Relaxed structures from a DFT study of these cases:
- Sn on Ga's site with added F near the interface of amorphous Al2O3 on amorphous InGaZnO4
- Sn on Ga's site near the interface of amorphous Al2O3 on amorphous InGaZnO4

They can include metastable forms and reference structures, such as a clean host or a free molecule. Learned potentials proposed many of the starting structures, and made any amorphous part.

A periodic cell (Al52FGa19In20O158SnZn20), relaxed in r2SCAN:
271
Lattice="11 0 0 0 11 0 0 0 25.6374" pbc="T T T"
O 7.595 9.473 0.241
Ga 8.296 3.739 0.326
O 0.292 9.913 0.252
In 2.578 3.938 0.499
Zn 6.924 0.243 0.632
Zn 3.575 0.521 0.668
O 5.721 7.177 0.668
Ga 5.706 5.291 1.095
O 8.978 5.313 1.103
In 3.585 7.492 1.08
O 1.397 7.705 1.132
In 9.43 9.075 1.089
O 5.883 3.213 1.188
In 10.96 6.125 1.163
O 3.85 5.371 1.323
O 3.392 9.767 1.55
O 3.115 2.19 1.617
O 9.082 2.637 1.61
Zn 10.984 2.874 1.647
O 0.431 0.959 1.759
Zn 1.516 9.636 1.826
O 0.947 4.444 2.178
O 5.828 0.268 2.29
Ga 5.86 2.078 2.579
O 9.705 7.506 2.556
O 8.875 10.538 2.551
O 6.417 5.524 2.885
Zn 8.482 5.777 2.974
Ga 10.448 0.271 3.145
O 4.344 7.67 3.093
Ga 2.9 1.98 3.408
In 4.386 9.848 3.422
Zn 8.898 2.798 3.528
O 0.487 9.691 3.502
O 1.146 6.671 3.719
O 7.2 2.011 3.848
O 4.644 2.628 3.899
Zn 5.033 4.638 3.993
Ga 1.396 4.816 3.963
Ga 10.839 7.941 3.964
O 2.993 0.296 4.068
O 9.367 4.493 4.245
In 7.51 10.887 4.229
O 1.688 2.937 4.349
Zn 2.956 7.083 4.322
In 6.086 7.294 4.303
O 6.144 9.355 4.386
O 10.13 1.416 4.542
O 3.252 5.129 4.588
O 7.976 6.841 5.017
Zn 1.728 10.159 4.997
O 3.067 8.803 5.17
Ga 5.722 2.329 5.533
O 6.182 4.145 5.563
O 8.866 10.05 5.621
Zn 0.147 2.84 5.651
O 10.769 8.069 5.773
O 0.867 4.796 5.858
O 6.633 0.831 5.997
In 8.32 4.92 5.961
O 5.081 6.767 6.122
In 2.809 3.938 6.366
O 4.13 2.204 6.602
In 8.774 8.174 6.621
In 9.864 0.458 6.741
Zn 0.334 6.418 6.679
O 0.949 10.684 6.7
In 3.937 8.206 6.997
O 9.758 2.561 7.079
Zn 2.698 0.809 7.209
O 1.513 2.451 7.182
Zn 5.69 5.284 7.31
O 9.476 6.199 7.349
O 4.281 10.2 7.449
O 1.865 7.51 7.541
O 7.065 8.728 7.725
Ga 0.873 9.141 7.744
In 6.463 10.771 7.749
O 7.482 4.38 7.797
O 4.013 4.419 8.044
O 8.486 0.364 8.365
O 10.184 8.847 8.438
In 8.09 2.51 8.541
O 6.075 1.847 8.641
Ga 4.389 2.591 8.56
In 0.275 2.938 8.818
Zn 8.635 5.453 8.996
O 3.338 1.035 9.139
O 5.87 6.091 9.133
O 2.049 9.575 9.175
Ga 3.966 10.153 9.348
O 0.011 0.945 9.388
Zn 2.019 7.503 9.527
O 4.314 8.258 9.528
In 6.475 8.093 9.6
O 9.491 3.781 9.657
O 5.824 10.377 9.843
O 1.649 3.886 10.007
Ga 4.578 5.203 10.073
Ga 9.914 7.963 10.062
Zn 1.618 0.223 10.206
O 8.295 6.995 10.167
In 9.426 0.185 10.443
O 4.486 3.352 10.366
O 0.35 6.914 10.419
Zn 6.067 1.261 10.571
O 7.967 1.694 10.643
O 3.023 6.25 10.603
Ga 2.832 2.997 11.193
O 9.31 9.296 11.238
O 2.119 1.407 11.649
In 1.131 5.297 11.603
F 0.827 9.959 11.566
In 9.112 3.029 11.727
Sn 4.172 7.628 11.656
O 5.35 5.923 11.813
O 3.441 9.586 11.811
Zn 7.472 6.373 11.961
O 5.984 8.506 12.045
O 5.207 1.265 12.27
O 10.93 3.659 12.3
O 8.086 4.667 12.44
O 10.027 1.038 12.504
O 2.775 4.214 12.554
Zn 5.054 10.388 12.553
Ga 0.846 1.26 12.938
Ga 9.741 8.951 13.021
Ga 2.07 9.286 13.133
Zn 4.34 4.911 13.32
O 3.136 7.433 13.327
O 8.303 7.717 13.287
O 0.441 8.302 13.446
O 0.509 5.639 13.624
Ga 5.934 2.092 13.694
O 7.795 2.247 13.762
Ga 6.725 8.466 13.843
O 1.441 10.841 13.947
O 5.855 3.898 13.979
Al 0.019 4.021 14.097
Al 7.718 4.137 14.08
O 6.292 10.234 14.121
O 0.766 2.418 14.343
O 9.445 10.002 14.508
Al 0.578 7.008 14.636
In 9.315 1.118 14.757
O 9.382 3.867 14.867
O 3.061 9.276 14.993
O 7.411 5.635 15.059
O 4.081 5.752 15.226
Al 3.572 7.568 15.192
O 5.681 7.654 15.218
O 5.329 1.509 15.385
O 10.168 7.277 15.643
Al 1.925 10.464 15.632
O 1.947 6.814 15.675
Al 6.191 10.991 15.714
O 3.032 3.425 15.773
Al 5.758 5.761 15.81
O 0.65 4.29 16
Al 2.424 5.085 16.019
Al 9.785 9.035 15.978
Al 1.359 2.534 16.056
Al 8.599 6.544 16.059
O 7.844 0.358 16.232
O 2.223 1.032 16.303
O 8.128 8.318 16.306
Al 4.553 2.807 16.399
O 0.407 9.721 16.357
O 10.472 1.91 16.505
Al 9.749 3.607 16.679
O 5.676 4.174 16.762
O 5.496 9.801 16.802
Al 6.466 8.264 16.935
O 8.012 2.868 17.246
O 8.893 5.194 17.201
O 3.933 7.693 17.258
O 6.624 6.438 17.365
Al 7.222 4.395 17.613
O 2.686 10.185 17.662
Al 7.888 1.206 17.784
O 2.483 5.247 17.799
Al 4.145 9.334 17.831
O 4.265 1.985 17.919
O 1.508 2.626 18.039
Al 2.602 1.09 18.131
Al 0.935 9.618 18.066
Al 2.709 6.907 18.302
O 10.291 3.558 18.49
O 1.349 7.981 18.535
O 6.463 0.576 18.631
Al 10.861 1.831 18.635
Al 1.14 4.344 18.634
O 10.172 9.139 18.599
O 6.726 8.541 18.71
O 0.85 0.245 18.823
O 9.296 0.869 18.786
O 0.102 5.784 18.895
Al 9.434 5.088 19.209
Al 7.184 6.83 19.154
O 7.436 4.789 19.328
O 8.923 6.874 19.334
Al 10.679 7.48 19.277
Al 5.097 1.557 19.458
O 4.522 9.377 19.619
Al 9.457 10.348 19.672
Al 6.356 10.009 19.782
O 3.312 0.924 19.871
O 3.436 6.765 19.919
O 1.876 4.268 20.329
O 0.437 1.954 20.442
O 5.979 2.835 20.447
O 5.928 6.428 20.354
O 7.965 10.21 20.511
Al 0.956 0.234 20.717
Al 4.816 7.798 20.728
Al 6.142 4.658 20.788
O 5.542 0.389 20.864
O 9.755 4.737 20.938
O 2.051 9.787 20.851
Al 3.738 10.514 20.931
Al 2.939 5.505 21.046
O 0.096 7.509 21.006
O 10.422 10.417 21.1
Al 1.299 3.027 21.472
O 6.17 8.815 21.453
O 4.366 4.604 21.629
Al 6.589 1.684 21.812
Al 0.042 5.809 21.808
Al 1.653 8.197 21.775
O 3.597 8.24 22.011
O 1.811 6.297 22.149
Al 7.575 9.63 22.132
O 8.263 2.356 22.248
O 7.184 4.876 22.3
Al 8.869 4.213 22.39
O 0.996 0.503 22.535
O 2.693 2.483 22.5
O 0.426 3.992 22.634
O 3.856 10.945 22.748
Al 4.143 3.403 22.917
Al 10.602 10.265 22.881
O 6.967 0.116 22.995
O 9.045 9.091 22.99
O 5.614 2.437 23.119
O 9.779 5.959 23.091
Al 2.467 0.878 23.309
O 0.76 8.88 23.282
O 5.022 6.434 23.62
Al 4.143 7.904 23.635
Al 6.58 5.763 23.721
Al 5.338 10.823 23.725
Al 9.274 7.48 23.77
Al 8.714 1.739 23.868
O 9.998 0.537 24.197
O 9.315 3.55 24.208
O 7.578 7.17 24.202
Al 0.102 3.933 24.332
O 5.362 9.122 24.256
O 4.064 3.49 24.688
O 2.826 8.037 24.764
O 2.155 0.538 24.969
Al 5.719 2.658 25.016
Al 1.046 8.395 25.015
O 6.696 4.602 25.101
O 5.195 0.821 25.198
O 7.505 1.952 25.171
O 1.003 5.145 25.213
O 10.266 7.669 25.237
Al 6.564 8.225 25.216
O 0.583 2.573 25.35
Al 0.452 0.741 25.518

A periodic cell (Al52FGa19In20O158SnZn20), relaxed in r2SCAN:
271
Lattice="11 0 0 0 11 0 0 0 25.6374" pbc="T T T"
O 7.585 9.466 0.231
Ga 8.309 3.752 0.313
O 0.297 9.916 0.257
In 2.584 3.936 0.49
Zn 6.944 0.242 0.638
Zn 3.565 0.524 0.669
O 5.722 7.184 0.683
Ga 5.707 5.293 1.078
O 8.973 5.325 1.114
In 3.584 7.491 1.083
O 1.396 7.709 1.14
In 9.427 9.072 1.055
O 5.873 3.216 1.178
In 10.956 6.132 1.16
O 3.852 5.369 1.321
O 3.115 2.189 1.633
O 9.105 2.652 1.596
Zn 0.008 2.891 1.639
O 3.385 9.79 1.585
O 0.448 0.972 1.748
Zn 1.507 9.63 1.836
O 0.951 4.469 2.19
O 5.873 0.269 2.339
O 8.86 10.575 2.473
Ga 5.851 2.096 2.572
O 9.692 7.527 2.552
O 6.404 5.522 2.876
Zn 8.472 5.801 2.981
Ga 10.432 0.275 3.096
O 4.294 7.668 3.105
Ga 2.882 1.983 3.423
Zn 8.897 2.844 3.499
O 0.471 9.709 3.513
In 4.333 9.842 3.475
O 7.204 2.066 3.835
O 1.12 6.697 3.753
O 4.633 2.637 3.895
Zn 5.018 4.639 3.973
Ga 1.393 4.846 3.977
Ga 10.804 7.965 3.971
O 2.962 0.314 4.134
In 7.431 10.885 4.109
O 9.399 4.515 4.254
In 6.034 7.273 4.298
O 1.684 2.974 4.353
Zn 2.926 7.098 4.358
O 6.105 9.329 4.397
O 10.154 1.44 4.491
O 3.254 5.149 4.603
O 7.94 6.818 4.982
Zn 1.689 10.147 5.047
O 3.045 8.808 5.215
Ga 5.738 2.358 5.508
O 8.826 10.027 5.459
Zn 0.175 2.906 5.648
O 6.188 4.175 5.555
O 10.704 8.09 5.784
O 6.574 0.802 5.909
O 0.896 4.851 5.905
In 8.341 4.918 5.969
O 5.067 6.799 6.158
In 2.836 3.976 6.398
In 9.831 0.503 6.484
In 8.697 8.177 6.522
O 4.171 2.247 6.616
Zn 0.31 6.472 6.719
O 0.882 10.692 6.731
O 9.771 2.597 7.015
In 3.897 8.21 7.063
Zn 2.749 0.832 7.195
O 1.545 2.458 7.168
Zn 5.721 5.313 7.31
O 9.434 6.263 7.37
O 4.253 10.24 7.436
O 1.781 7.598 7.608
O 7.109 8.748 7.743
In 6.421 10.764 7.667
O 7.503 4.376 7.796
Ga 0.831 9.242 7.901
O 8.485 0.371 8.116
O 4.06 4.444 8.07
In 8.149 2.508 8.513
O 6.14 1.831 8.632
Ga 4.458 2.603 8.562
In 0.281 2.951 8.785
O 10.191 9.005 8.752
Zn 8.622 5.473 9.032
O 3.39 1.067 9.142
O 5.954 6.091 9.148
O 2.093 9.638 9.248
O 0.027 1.001 9.431
O 4.349 8.256 9.434
Ga 3.997 10.163 9.36
Zn 2.046 7.536 9.581
In 6.537 8.086 9.629
O 9.505 3.772 9.655
O 5.877 10.349 9.805
O 1.696 3.848 9.981
In 9.424 10.854 9.963
Ga 4.647 5.198 10.071
Zn 1.671 0.356 10.191
O 8.326 6.969 10.29
Ga 9.935 7.933 10.349
O 4.569 3.349 10.361
O 0.391 6.87 10.438
Zn 6.209 1.212 10.545
O 8.149 1.475 10.554
O 3.085 6.257 10.592
Ga 2.921 3.002 11.17
O 9.332 9.347 11.414
F 0.761 10.076 11.468
In 1.136 5.218 11.555
O 2.254 1.41 11.689
In 9.161 2.829 11.724
Sn 4.263 7.577 11.659
O 5.386 5.86 11.824
O 3.535 9.541 11.79
O 6.102 8.452 12.006
Zn 7.493 6.223 12.078
O 5.301 1.151 12.203
O 10.975 3.498 12.292
O 8.058 4.445 12.395
Zn 5.276 10.277 12.443
O 2.798 4.223 12.52
O 10.205 0.852 12.768
Ga 10.453 9.869 12.911
Ga 1.005 1.383 13.002
Ga 2.367 9.25 13.27
Zn 4.356 4.864 13.366
O 3.327 7.45 13.38
O 0.659 8.417 13.354
O 0.453 5.642 13.507
Ga 5.922 1.946 13.691
O 8.144 7.21 13.675
O 7.798 2.11 13.775
O 5.805 3.734 13.904
Ga 6.798 8.367 13.925
O 1.482 10.813 13.929
Al 0.036 4.024 14.082
Al 7.662 3.977 14.061
O 6.327 10.13 14.15
O 0.934 2.519 14.37
Al 0.627 7.054 14.472
O 9.479 9.984 14.491
O 9.392 3.854 14.796
In 9.313 1.084 14.874
O 3.128 9.286 15.061
O 7.27 5.343 15.185
O 4.064 5.694 15.248
Al 3.635 7.539 15.262
O 5.658 7.592 15.295
O 5.305 1.425 15.396
O 10.23 7.261 15.485
Al 8.61 6.512 15.572
O 1.954 6.803 15.567
Al 1.928 10.447 15.676
Al 6.197 10.923 15.735
O 3.031 3.423 15.834
Al 5.685 5.723 15.929
Al 9.805 8.951 15.882
O 0.631 4.324 15.99
Al 2.402 5.092 16.02
Al 1.378 2.56 16.1
O 8.14 8.236 16.219
O 7.832 0.331 16.276
O 2.194 1.024 16.321
Al 4.55 2.766 16.422
O 0.404 9.685 16.352
O 10.496 1.952 16.49
Al 9.773 3.69 16.639
O 5.63 4.121 16.844
O 5.518 9.742 16.833
Al 6.527 8.21 16.955
O 8.922 5.289 17.066
O 8.04 2.899 17.18
O 3.865 7.674 17.259
O 6.521 6.41 17.442
Al 7.277 4.473 17.499
O 2.676 10.167 17.665
Al 7.875 1.256 17.788
O 2.441 5.269 17.796
Al 4.138 9.308 17.828
O 4.241 1.921 17.928
Al 2.582 1.07 18.149
O 1.504 2.637 18.054
Al 0.902 9.611 18.074
Al 2.676 6.906 18.338
O 10.29 3.595 18.465
O 6.466 0.593 18.638
Al 10.851 1.859 18.631
O 1.327 7.985 18.564
O 10.165 9.153 18.64
Al 1.131 4.356 18.658
O 6.786 8.538 18.72
O 0.844 0.255 18.813
O 9.29 0.906 18.784
O 0.115 5.793 18.974
Al 9.43 5.098 19.214
Al 7.199 6.806 19.151
O 7.478 4.776 19.276
Al 10.655 7.493 19.312
O 8.927 6.869 19.388
Al 5.088 1.545 19.465
O 4.535 9.359 19.611
Al 9.45 10.383 19.675
Al 6.369 10.005 19.768
O 3.283 0.91 19.902
O 3.449 6.756 19.927
O 1.903 4.255 20.335
O 0.434 1.964 20.437
O 5.949 6.41 20.363
O 5.984 2.821 20.452
O 7.961 10.251 20.524
Al 0.969 0.243 20.708
Al 4.837 7.784 20.727
Al 6.169 4.642 20.755
O 5.532 0.374 20.865
O 9.759 4.714 20.943
O 2.047 9.778 20.855
Al 3.74 10.491 20.939
O 0.08 7.525 21.042
Al 2.955 5.497 21.055
O 10.422 10.444 21.101
Al 1.312 3.02 21.472
O 6.186 8.804 21.453
O 4.384 4.601 21.637
Al 6.593 1.667 21.811
Al 0.042 5.805 21.795
Al 1.651 8.196 21.777
O 3.609 8.244 22.007
O 1.816 6.298 22.141
Al 7.582 9.631 22.13
O 8.265 2.345 22.254
O 7.189 4.861 22.292
Al 8.871 4.197 22.386
O 1.003 0.513 22.531
O 2.706 2.479 22.503
O 0.446 3.991 22.634
O 3.861 10.934 22.759
Al 4.156 3.394 22.913
Al 10.611 10.271 22.872
O 6.97 0.11 23.005
O 9.054 9.093 22.988
O 5.617 2.414 23.126
O 9.788 5.946 23.096
Al 2.477 0.876 23.305
O 0.773 8.894 23.289
O 5.029 6.44 23.641
Al 4.144 7.908 23.634
Al 6.586 5.759 23.704
Al 5.342 10.822 23.735
Al 9.281 7.475 23.753
Al 8.716 1.732 23.871
O 10.008 0.539 24.203
O 9.324 3.545 24.211
O 7.585 7.165 24.195
Al 0.111 3.942 24.325
O 5.36 9.121 24.261
O 4.074 3.486 24.687
O 2.831 8.04 24.773
O 2.16 0.537 24.966
Al 5.724 2.647 25.015
Al 1.052 8.402 25.015
O 6.707 4.606 25.097
O 5.204 0.811 25.222
O 7.511 1.95 25.178
O 1.006 5.151 25.219
O 10.273 7.668 25.227
Al 6.56 8.213 25.206
O 0.604 2.584 25.346
Al 0.458 0.748 25.509

A periodic cell (Al52FGa19In20O158SnZn20, charge +2), relaxed in r2SCAN:
271
Lattice="11 0 0 0 11 0 0 0 25.6374" pbc="T T T"
Ga 8.307 3.722 0.306
O 7.604 9.466 0.251
O 0.302 9.902 0.254
In 2.596 3.933 0.504
Zn 6.948 0.233 0.665
Zn 3.579 0.516 0.678
O 5.739 7.161 0.678
Ga 5.718 5.275 1.095
O 9.005 5.285 1.101
In 3.604 7.485 1.078
O 1.416 7.701 1.143
In 9.441 9.073 1.083
O 5.889 3.208 1.192
In 10.983 6.121 1.166
O 3.865 5.362 1.346
O 3.127 2.183 1.632
O 9.096 2.649 1.622
Zn 0.005 2.865 1.641
O 3.404 9.771 1.574
O 0.438 0.952 1.762
Zn 1.524 9.633 1.828
O 0.959 4.434 2.179
O 5.881 0.269 2.355
O 8.863 10.559 2.532
Ga 5.858 2.092 2.59
O 9.689 7.503 2.552
O 6.432 5.508 2.895
Zn 8.495 5.769 2.957
Ga 10.438 0.272 3.137
O 4.363 7.659 3.091
Ga 2.894 1.98 3.42
In 4.376 9.843 3.45
Zn 8.901 2.797 3.531
O 0.471 9.691 3.494
O 1.116 6.667 3.711
O 7.187 2.069 3.88
O 4.638 2.652 3.906
Zn 5.011 4.655 3.973
Ga 1.381 4.816 3.962
Ga 10.816 7.946 3.958
O 3.001 0.311 4.113
O 9.395 4.494 4.233
In 7.473 10.89 4.191
Zn 2.932 7.082 4.255
In 6.112 7.288 4.283
O 1.692 2.946 4.368
O 6.126 9.342 4.429
O 10.135 1.421 4.542
O 3.24 5.143 4.585
O 7.989 6.835 5.033
Zn 1.703 10.162 4.985
O 3.037 8.793 5.122
Ga 5.716 2.334 5.522
Zn 0.143 2.86 5.647
O 6.162 4.171 5.597
O 8.843 10.059 5.588
O 10.763 8.087 5.771
O 0.862 4.816 5.864
O 6.616 0.83 5.975
In 8.388 4.927 5.96
O 5.092 6.752 6.111
In 2.8 3.953 6.355
O 4.122 2.221 6.599
In 8.772 8.192 6.61
In 9.838 0.488 6.679
Zn 0.356 6.451 6.673
O 0.937 10.708 6.693
In 3.92 8.198 6.927
O 9.728 2.605 7.057
Zn 2.672 0.835 7.162
O 1.497 2.478 7.185
Zn 5.724 5.274 7.258
O 9.499 6.206 7.356
O 4.274 10.178 7.399
O 1.871 7.55 7.541
O 7.072 8.732 7.725
In 6.475 10.768 7.715
O 7.481 4.414 7.792
Ga 0.867 9.177 7.752
O 4.029 4.437 8.031
O 8.499 0.377 8.336
O 10.179 8.868 8.433
In 8.084 2.509 8.539
Ga 4.392 2.582 8.54
O 6.081 1.849 8.624
In 0.26 2.97 8.811
Zn 8.657 5.467 8.988
O 5.818 6.123 9.017
O 3.331 1.029 9.101
O 2.038 9.604 9.197
Ga 3.959 10.16 9.271
O -0.001 0.994 9.414
Zn 2.017 7.533 9.529
In 6.461 8.13 9.601
O 4.297 8.281 9.575
O 9.466 3.792 9.656
O 5.809 10.386 9.794
O 1.663 3.871 10.008
Ga 4.529 5.198 9.977
Ga 9.9 7.963 10.037
O 8.27 7.004 10.138
Zn 1.63 0.292 10.172
O 4.488 3.348 10.329
In 9.424 0.173 10.42
O 0.339 6.916 10.393
Zn 6.061 1.239 10.567
O 7.961 1.675 10.635
O 3.008 6.253 10.594
Ga 2.868 2.991 11.2
O 9.297 9.29 11.222
In 1.13 5.289 11.567
O 5.435 5.934 11.613
Sn 4.182 7.626 11.643
F 0.759 10.091 11.568
O 2.13 1.413 11.667
In 9.081 3.018 11.739
Zn 7.467 6.364 11.918
O 3.351 9.491 11.942
O 5.958 8.556 12.027
O 5.168 1.256 12.255
O 10.916 3.661 12.282
O 8.097 4.678 12.436
O 2.826 4.245 12.525
O 9.992 1.096 12.556
Zn 4.979 10.389 12.606
Ga 0.817 1.357 12.937
Ga 9.689 8.903 13.005
Ga 1.901 9.464 13.104
O 8.253 7.692 13.261
Zn 4.316 5.113 13.352
O 3.56 7.039 13.407
O 0.447 8.292 13.375
O 0.528 5.66 13.577
Ga 5.861 2.154 13.664
O 7.728 2.285 13.767
Ga 6.68 8.456 13.836
O 5.805 3.975 13.909
O 1.324 10.935 14.011
Al 0.02 4.066 14.092
Al 7.702 4.16 14.076
O 6.255 10.226 14.127
O 0.937 2.562 14.285
O 9.42 9.964 14.479
Al 0.598 7.019 14.606
In 9.238 1.084 14.721
O 9.387 3.905 14.832
O 2.937 9.192 14.853
O 7.405 5.629 15.083
Al 3.612 7.529 15.224
O 5.696 7.656 15.257
O 5.311 1.53 15.359
O 4.101 5.719 15.438
O 1.956 6.79 15.638
O 10.169 7.27 15.584
Al 6.165 0.006 15.707
Al 1.91 10.442 15.65
O 3.035 3.422 15.824
Al 5.784 5.747 15.893
Al 1.384 2.535 16.04
O 0.636 4.298 16.036
Al 9.777 9.02 15.954
Al 2.436 5.082 16.064
Al 8.619 6.525 16.056
O 7.827 0.34 16.221
O 2.232 1.02 16.299
O 10.485 1.91 16.337
O 8.153 8.294 16.333
Al 4.561 2.804 16.42
O 0.387 9.699 16.364
Al 9.79 3.603 16.644
O 5.738 4.122 16.78
O 5.488 9.81 16.806
Al 6.485 8.274 16.943
O 8.073 2.838 17.229
O 8.916 5.185 17.209
O 3.911 7.716 17.258
O 6.627 6.439 17.402
Al 7.272 4.343 17.63
O 2.675 10.152 17.614
Al 7.913 1.185 17.777
O 2.466 5.254 17.835
O 4.274 1.955 17.923
Al 4.152 9.341 17.853
O 1.501 2.596 18.047
Al 2.608 1.072 18.126
Al 0.922 9.598 18.072
Al 2.721 6.912 18.319
O 10.305 3.528 18.482
O 1.341 7.96 18.547
O 6.491 0.576 18.642
Al 1.148 4.321 18.645
O 10.177 9.12 18.629
Al 10.895 1.823 18.725
O 6.749 8.549 18.718
O 0.875 0.225 18.843
O 9.338 0.85 18.762
O 0.104 5.754 18.954
Al 9.428 5.053 19.235
Al 7.193 6.83 19.158
O 7.467 4.753 19.341
Al 10.677 7.465 19.285
O 8.934 6.852 19.363
Al 5.11 1.545 19.463
O 4.535 9.37 19.629
Al 9.472 10.341 19.686
Al 6.378 10.007 19.794
O 3.319 0.9 19.871
O 3.46 6.759 19.924
O 1.897 4.241 20.334
O 5.949 6.412 20.36
O 0.455 1.932 20.483
O 5.98 2.824 20.458
O 7.982 10.227 20.531
Al 0.99 0.203 20.738
Al 4.84 7.787 20.738
Al 6.157 4.642 20.794
O 5.552 0.378 20.871
O 2.083 9.762 20.865
Al 3.765 10.508 20.945
O 9.763 4.695 20.959
Al 2.965 5.485 21.033
O 0.116 7.478 21.019
O 10.449 10.39 21.108
Al 1.336 3.009 21.494
O 6.193 8.807 21.455
O 4.381 4.595 21.643
Al 6.593 1.669 21.819
Al 0.052 5.757 21.833
Al 1.69 8.194 21.797
O 3.62 8.213 22.025
O 1.819 6.29 22.122
Al 7.594 9.622 22.145
O 8.267 2.334 22.249
O 7.189 4.859 22.309
Al 8.856 4.173 22.402
O 2.721 2.458 22.512
O 1.021 0.473 22.551
O 0.474 3.996 22.645
O 3.881 10.925 22.765
Al 4.162 3.389 22.931
Al 10.617 10.247 22.893
O 6.989 0.107 23.015
O 9.065 9.073 22.994
O 5.627 2.414 23.135
O 9.791 5.941 23.1
Al 2.491 0.856 23.325
O 0.775 8.855 23.286
O 5.035 6.417 23.646
Al 6.597 5.751 23.73
Al 4.167 7.894 23.651
Al 9.289 7.464 23.779
Al 5.36 10.812 23.75
Al 8.711 1.701 23.866
O 10.01 0.518 24.199
O 9.33 3.527 24.198
O 7.595 7.157 24.212
Al 0.116 3.923 24.338
O 5.382 9.109 24.269
O 4.081 3.479 24.701
O 2.841 8.027 24.77
O 2.168 0.524 24.982
Al 5.73 2.639 25.028
Al 1.061 8.383 25.024
O 6.716 4.591 25.109
O 5.217 0.804 25.231
O 7.524 1.943 25.187
O 1.02 5.136 25.217
O 10.284 7.654 25.245
Al 6.583 8.212 25.227
O 0.593 2.562 25.351
Al 0.462 0.731 25.517
